Relaxed structures: Fm-3m BaF2(111) on P2/c YTaO4(010)

5 cells of BaF2(111) on 3 of YTaO4(010), with [1-21] along [10-1]; the film is strained by +3.4% and −4.9% in the plane and +1.0% along its normal. The learned potential PET-MAD placed the film on the substrate, for up to three pairs of terminations. DFT then relaxed up to 6 Å on each side of the interface, with the rest of the substrate held and the rest of the film rigid, and the same atoms of each slab alone.

The interface (30 Ba, 60 F, 96 O, 24 Ta and 24 Y atoms), relaxed in r2SCAN+rVV10:
234
Lattice="5.7097 5.2583 0 -9.615 5.2583 0 0 0 56" pbc="T T F"
O -3.381 2.405 6.977
O 1.727 2.405 6.977
O -5.933 5.491 6.978
O -0.825 5.491 6.978
O 4.283 5.491 6.978
O -2.779 7.664 6.977
Y -4.659 3.946 7.933
Y 0.45 3.946 7.933
Y -4.057 9.204 7.933
Ta -2.406 1.316 8.091
Ta -6.913 6.575 8.091
Ta -1.805 6.575 8.091
O -1.04 2.553 8.838
O -8.276 5.336 8.835
O -3.168 5.336 8.835
O 1.941 5.336 8.835
O -5.547 7.811 8.838
O -0.439 7.811 8.838
O -3.428 2.687 9.641
O 1.681 2.687 9.641
O -5.889 5.2 9.642
O -0.781 5.2 9.642
O 4.328 5.2 9.642
O -2.826 7.945 9.641
Ta -7.212 3.943 10.336
Ta -2.104 3.943 10.336
Ta 3.005 3.943 10.336
Y 0.15 1.316 10.689
Y -4.356 6.574 10.689
Y 0.752 6.574 10.689
O -0.931 3.128 11.523
O -8.385 4.76 11.522
O -3.277 4.76 11.522
O 1.831 4.76 11.522
O -5.438 8.386 11.523
O -0.33 8.386 11.523
O -3.585 2.107 12.426
O 1.523 2.107 12.426
O -5.729 5.78 12.426
O -0.621 5.78 12.426
O 4.488 5.78 12.426
O -2.984 7.366 12.426
Y -4.657 3.944 13.254
Y 0.451 3.944 13.254
Y -4.056 9.202 13.254
Ta -2.404 1.315 13.64
Ta -6.911 6.573 13.64
Ta -1.802 6.573 13.64
O -1.073 2.59 14.361
O -8.242 5.298 14.361
O -3.134 5.298 14.361
O 1.975 5.298 14.361
O -5.579 7.848 14.361
O -0.471 7.848 14.361
O -3.434 2.669 15.035
O 1.674 2.669 15.035
O -5.88 5.219 15.035
O -0.772 5.219 15.035
O 4.337 5.219 15.035
O -2.833 7.927 15.035
Ta -7.211 3.944 15.756
Ta -2.103 3.944 15.756
Ta 3.005 3.944 15.756
Y 0.15 1.315 16.143
Y -4.356 6.573 16.143
Y 0.752 6.573 16.143
O -0.921 3.151 16.97
O -8.393 4.736 16.97
O -3.285 4.736 16.97
O 1.823 4.736 16.97
O -5.428 8.409 16.97
O -0.32 8.409 16.97
O -3.585 2.107 17.858
O 1.523 2.107 17.858
O -5.729 5.78 17.858
O -0.621 5.78 17.858
O 4.488 5.78 17.858
O -2.984 7.366 17.858
Y -4.657 3.944 18.685
Y 0.451 3.944 18.685
Y -4.056 9.202 18.685
Ta -2.404 1.315 19.072
Ta -6.911 6.573 19.072
Ta -1.802 6.573 19.072
O -1.073 2.59 19.793
O -8.242 5.298 19.793
O -3.134 5.298 19.793
O 1.975 5.298 19.793
O -5.579 7.848 19.793
O -0.471 7.848 19.793
O -3.434 2.669 20.467
O 1.674 2.669 20.467
O -5.88 5.219 20.467
O -0.772 5.219 20.467
O 4.337 5.219 20.467
O -2.833 7.927 20.467
Ta -7.211 3.944 21.188
Ta -2.103 3.944 21.188
Ta 3.005 3.944 21.188
Y 0.15 1.315 21.575
Y -4.356 6.573 21.575
Y 0.752 6.573 21.575
O -0.921 3.151 22.402
O -8.393 4.736 22.402
O -3.285 4.736 22.402
O 1.823 4.736 22.402
O -5.428 8.409 22.402
O -0.32 8.409 22.402
O -3.577 2.114 23.259
O -5.748 5.779 23.322
O -0.64 5.765 23.325
O 4.49 5.757 23.287
O -2.981 7.37 23.292
O 1.523 2.126 23.35
Y 0.432 3.943 24.126
Y -4.661 3.954 24.118
Y -4.056 9.181 24.132
Ta -6.924 6.555 24.546
Ta -1.819 6.586 24.521
Ta 3.299 6.565 24.462
O -1.066 2.56 25.192
O -8.272 5.293 25.216
O -3.141 5.316 25.23
O 1.97 5.283 25.179
O -5.621 7.86 25.238
O -0.471 7.851 25.192
O -3.442 2.678 25.835
O -2.872 7.98 25.912
O -5.87 5.191 25.959
O -0.778 5.244 26
O 4.305 5.235 25.955
O 1.647 2.588 26.082
Ta -2.097 3.913 26.641
Ta 2.966 3.937 26.672
Ta -1.508 9.201 26.688
Y 0.81 6.646 26.874
Y 0.048 1.248 26.984
Y -4.337 6.555 27.049
O -0.956 3.078 27.838
O 1.848 4.843 27.843
O -0.457 8.221 27.842
O -3.183 4.732 27.87
O -8.111 5.033 27.891
O -5.517 8.434 27.905
F -2.765 7.144 28.474
F -3.743 2.15 28.558
F -5.509 6.078 28.893
F -0.522 0.718 29.215
Ba -4.962 3.909 30.143
Ba -1.351 4.969 30.085
Ba -7.711 7.004 30.051
Ba -3.753 8.549 30.174
Ba 2.737 5.781 30.288
F 0.829 3.915 30.744
F -7.449 4.632 31.011
F 0.336 6.752 30.964
F 3.538 3.41 31.105
F -3.541 5.986 31.061
F -2.532 2.987 31.193
F 1.447 1.737 32.655
F -5.335 3.962 32.81
F -1.191 5.04 32.799
F -3.837 8.26 32.816
F 3.031 5.949 32.865
Ba -0.88 2.57 33.616
Ba -7.705 4.633 33.733
Ba -3.521 5.705 33.688
Ba 0.662 6.741 33.681
Ba 3.366 3.542 33.75
F -3.188 3.216 34.62
F 1.019 4.268 34.62
F 5.226 5.32 34.62
F -5.892 6.371 34.62
F -1.685 7.423 34.62
F -0.791 2.541 36.374
F 3.416 3.592 36.374
F -7.702 4.644 36.374
F -3.495 5.696 36.374
F 0.712 6.747 36.374
Ba -3.141 3.229 37.293
Ba 1.065 4.281 37.293
Ba 5.272 5.333 37.293
Ba -5.845 6.384 37.293
Ba -1.639 7.436 37.293
F 1.419 1.814 38.21
F -5.492 3.917 38.21
F -1.285 4.969 38.21
F 2.922 6.021 38.21
F -3.989 8.124 38.21
F -3.094 3.242 39.964
F 1.113 4.293 39.964
F 5.319 5.345 39.964
F -5.798 6.397 39.964
F -1.592 7.448 39.964
Ba 1.466 1.827 40.883
Ba -5.445 3.93 40.883
Ba -1.238 4.982 40.883
Ba 2.969 6.034 40.883
Ba -3.942 8.137 40.883
F -0.884 2.515 41.8
F 3.323 3.567 41.8
F -7.795 4.619 41.8
F -3.588 5.67 41.8
F 0.619 6.722 41.8
F 1.513 1.839 43.554
F -5.398 3.943 43.554
F -1.191 4.994 43.554
F 3.016 6.046 43.554
F -3.895 8.149 43.554
Ba -0.855 2.523 44.483
Ba 3.352 3.575 44.483
Ba -7.766 4.626 44.483
Ba -3.559 5.678 44.483
Ba 0.648 6.73 44.483
F -3.203 3.211 45.422
F 1.004 4.262 45.422
F 5.21 5.314 45.422
F -5.907 6.366 45.422
F -1.7 7.417 45.422
F -0.814 2.528 47.133
F 3.393 3.58 47.133
F -7.725 4.631 47.133
F -3.518 5.683 47.133
F 0.689 6.734 47.133
Ba -3.166 3.212 48.074
Ba 1.041 4.263 48.074
Ba 5.248 5.315 48.074
Ba -5.87 6.367 48.074
Ba -1.663 7.418 48.074
F 1.408 1.804 48.931
F -5.503 3.908 48.931
F -1.296 4.959 48.931
F 2.91 6.011 48.931
F -4 8.114 48.931

The strained slab of Fm-3m BaF2(111) alone (30 Ba and 60 F atoms), relaxed in r2SCAN+rVV10:
90
Lattice="5.7097 5.2583 0 -9.615 5.2583 0 0 0 33.6" pbc="T T F"
F -3.239 3.201 6.96
F 0.968 4.25 6.958
F 5.177 5.304 6.957
F -5.941 6.356 6.958
F -1.737 7.407 6.959
Ba 1.33 1.792 7.817
Ba -5.582 3.894 7.816
Ba -1.375 4.945 7.817
Ba 2.833 5.996 7.818
Ba -4.078 8.102 7.818
F -1.019 2.479 8.755
F 3.192 3.533 8.753
F -7.927 4.582 8.755
F -3.723 5.635 8.755
F 0.485 6.683 8.753
F 1.376 1.806 10.466
F -5.536 3.907 10.465
F -1.33 4.958 10.466
F 2.877 6.011 10.466
F -4.032 8.115 10.466
Ba -0.984 2.488 11.404
Ba 3.223 3.541 11.405
Ba -7.894 4.593 11.404
Ba -3.688 5.643 11.403
Ba 0.518 6.695 11.404
F -3.344 3.174 12.331
F 0.863 4.225 12.331
F 5.07 5.277 12.331
F -6.048 6.329 12.331
F -1.841 7.38 12.331
F -0.947 2.498 14.085
F 3.26 3.549 14.085
F -7.857 4.601 14.085
F -3.651 5.653 14.085
F 0.556 6.704 14.085
Ba -3.297 3.186 15.004
Ba 0.91 4.238 15.004
Ba 5.117 5.29 15.004
Ba -6.001 6.341 15.004
Ba -1.795 7.393 15.004
F 1.263 1.771 15.921
F -5.647 3.875 15.921
F -1.441 4.926 15.921
F 2.766 5.978 15.921
F -4.145 8.081 15.921
F -3.25 3.199 17.675
F 0.957 4.25 17.675
F 5.163 5.302 17.675
F -5.954 6.354 17.675
F -1.747 7.405 17.675
Ba 1.31 1.784 18.594
Ba -5.601 3.887 18.594
Ba -1.394 4.939 18.594
Ba 2.813 5.991 18.594
Ba -4.098 8.094 18.594
F -1.04 2.473 19.511
F 3.167 3.524 19.511
F -7.951 4.576 19.511
F -3.744 5.628 19.511
F 0.463 6.679 19.511
F 1.357 1.797 21.265
F -5.554 3.9 21.265
F -1.347 4.952 21.265
F 2.86 6.003 21.265
F -4.051 8.107 21.265
Ba -1.011 2.48 22.194
Ba 3.196 3.532 22.194
Ba -7.921 4.583 22.194
Ba -3.715 5.635 22.194
Ba 0.492 6.687 22.194
F -3.359 3.168 23.133
F 0.848 4.219 23.133
F 5.055 5.271 23.133
F -6.063 6.323 23.133
F -1.856 7.374 23.133
F -0.97 2.485 24.845
F 3.237 3.537 24.845
F -7.881 4.588 24.845
F -3.674 5.64 24.845
F 0.533 6.692 24.845
Ba -3.322 3.169 25.785
Ba 0.885 4.22 25.785
Ba 5.092 5.272 25.785
Ba -6.026 6.324 25.785
Ba -1.819 7.375 25.785
F 1.252 1.762 26.643
F -5.659 3.865 26.643
F -1.452 4.917 26.643
F 2.755 5.968 26.643
F -4.156 8.072 26.643
